Relaxed structures: In0.1875Al0.625Ga0.1875As/Al0.875Ga0.125As0.8125P0.1875 on GaAs(001)

Each layer is strained to the substrate's lattice, and an alloy is one quasirandom cell.

A superlattice of the two layers (Al35As43Ga8In5P5), relaxed in r2SCAN:
96
Lattice="7.9917 0 0 0 7.9917 0 0 0 34.2757" pbc="T T T"
Al 4.009 4.044 0.704
In 7.977 3.998 0.781
Al 3.998 7.945 0.759
In 0.003 7.989 0.8
As 2.126 4.005 2.249
As 5.865 4.001 2.273
As 2.11 7.984 2.309
As 5.889 7.987 2.309
Al 2.058 2.021 3.68
Al 5.939 2.015 3.692
Al 2.043 5.971 3.691
Ga 5.944 5.978 3.707
As 0.005 2.094 5.02
As 0.003 5.906 5.044
As 3.997 1.998 5.174
As 3.986 5.993 5.177
In 0.003 0.009 6.579
Al 3.996 0 6.583
Al 3.995 3.996 6.578
Ga 7.989 3.995 6.567
As 2.012 3.995 8.003
As 5.978 3.99 8.004
As 2.111 0.002 8.099
As 5.887 0.007 8.096
Al 2.05 2.02 9.464
Al 5.946 2.02 9.471
Al 2.044 5.973 9.456
Ga 5.943 5.973 9.46
As 0.004 2.004 10.762
As 0.002 5.989 10.764
As 3.996 2.022 10.976
As 3.987 5.971 10.973
Al 3.996 0 12.39
In 7.989 0 12.389
In 0.005 3.997 12.403
Al 3.992 3.997 12.433
As 2.096 0.002 13.918
As 5.895 0.006 13.919
As 5.905 3.99 13.934
As 2.088 3.993 13.955
Al 2.023 1.983 15.349
Al 5.969 1.996 15.34
Al 2.021 6.007 15.335
Ga 5.955 5.995 15.329
As 7.984 1.985 16.74
As 7.983 6.008 16.717
As 4.003 1.984 16.785
As 3.992 6.007 16.782
Al 0.001 4.009 18.135
Ga 3.994 3.998 18.17
Al 4.041 7.99 18.21
Al 7.945 7.979 18.179
As 1.99 4.007 19.58
As 6 4.003 19.561
As 1.994 7.979 19.558
P 5.995 7.982 19.563
Al 5.993 1.954 20.916
Al 1.996 1.984 20.962
Al 2.041 6.007 21.001
Ga 5.958 6.032 20.954
As 4.011 1.983 22.349
As 7.975 1.982 22.35
P 4.013 6.01 22.351
As 7.982 6.008 22.354
Al 4.007 4.038 23.701
Al 7.981 3.996 23.737
Al 4.04 7.951 23.747
Al 7.946 7.99 23.782
As 2.004 4.002 25.133
As 5.988 4.001 25.137
As 2.003 7.985 25.131
P 5.987 7.985 25.135
Al 1.996 1.99 26.546
Al 5.993 1.955 26.501
Al 6.001 6.035 26.508
Al 1.99 6.001 26.554
As 4.012 1.977 27.926
As 4.011 6.013 27.924
As 7.974 1.982 27.961
As 7.975 6.01 27.959
Ga 4.009 3.997 29.307
Al 7.982 4.004 29.362
Al 4.039 7.989 29.363
Al 7.949 7.984 29.412
As 2.029 4.004 30.745
As 5.965 3.999 30.762
As 2.028 7.983 30.752
P 5.964 7.985 30.755
Al 5.951 1.948 32.117
Al 2.044 1.995 32.146
Ga 5.916 6.039 32.148
Al 2.082 5.997 32.177
As 7.986 1.99 33.436
As 7.989 6.001 33.438
As 4.008 1.981 33.621
P 4.004 6.011 33.61
